Relaxed structures from a DFT study of cleavage through a sheet of Ru on Co sites in the (0001) plane of Co (P63/mmc); 4.78 Ru per nm² or 1 per 4 primitive cells of the plane, neutral cell, cut between atomic planes 1.98 Å apart

They can include metastable forms, forms that only their symmetry keeps from distorting, and reference structures, such as a clean host or a free molecule. Many lattices were held, and may come from another functional. Learned potentials proposed many of the starting structures, and made any amorphous part.

A slab (31 Co and 1 Ru atoms, net moment 50.4 μB), relaxed in PBEsol with the first 8 atoms held:
32
Lattice="4.9146 0 0 2.4573 4.2562 0 0 0 26.4" pbc="T T F"
Co 1.229 0.709 12.203
Co 3.686 0.709 12.203
Co 2.457 2.837 12.203
Co 4.914 2.837 12.203
Co 2.457 1.419 14.188
Co 4.914 1.419 14.188
Co 3.686 3.547 14.188
Co 6.143 3.547 14.188
Co 2.457 1.419 6.294
Co 4.915 1.419 6.294
Co 3.686 3.547 6.295
Co 6.143 3.547 6.294
Co 1.229 0.71 8.224
Co 3.686 0.709 8.222
Co 2.457 2.837 8.224
Co 4.915 2.837 8.224
Co 2.457 1.419 10.236
Co 4.914 1.419 10.236
Co 3.686 3.547 10.236
Co 6.143 3.547 10.236
Co 1.229 0.709 16.154
Co 3.686 0.709 16.155
Co 2.458 2.838 16.154
Co 4.914 2.838 16.154
Co 2.45 1.423 18.159
Co 4.921 1.423 18.159
Co 3.686 3.547 18.181
Co 6.143 3.539 18.159
Co 1.229 0.712 20.117
Co 2.455 2.836 20.117
Co 4.917 2.836 20.117
Ru 3.686 0.709 20.189

A periodic cell of the crystal with a sheet of the guest (Co31Ru, net moment 47.2 μB), relaxed in PBEsol with its height free:
{"group": "P-6m2", "cell": {"a": 4.915, "c": 15.922}, "sites": [["Co", "1c", "1/3", "2/3", 0], ["Co", "2h", "1/3", "2/3", 0.2495], ["Co", "2i", "2/3", "1/3", 0.1248], ["Co", "2i", "2/3", "1/3", 0.3752], ["Co", "3j", 0.3334, 0.1667, 0], ["Co", "3k", 0.3315, 0.1657, 0.5], ["Co", "6n", 0.1652, 0.3303, 0.3731], ["Co", "6n", 0.1665, 0.333, 0.1245], ["Co", "6n", 0.3341, 0.1671, 0.2491], ["Ru", "1d", "1/3", "2/3", 0.5]]}
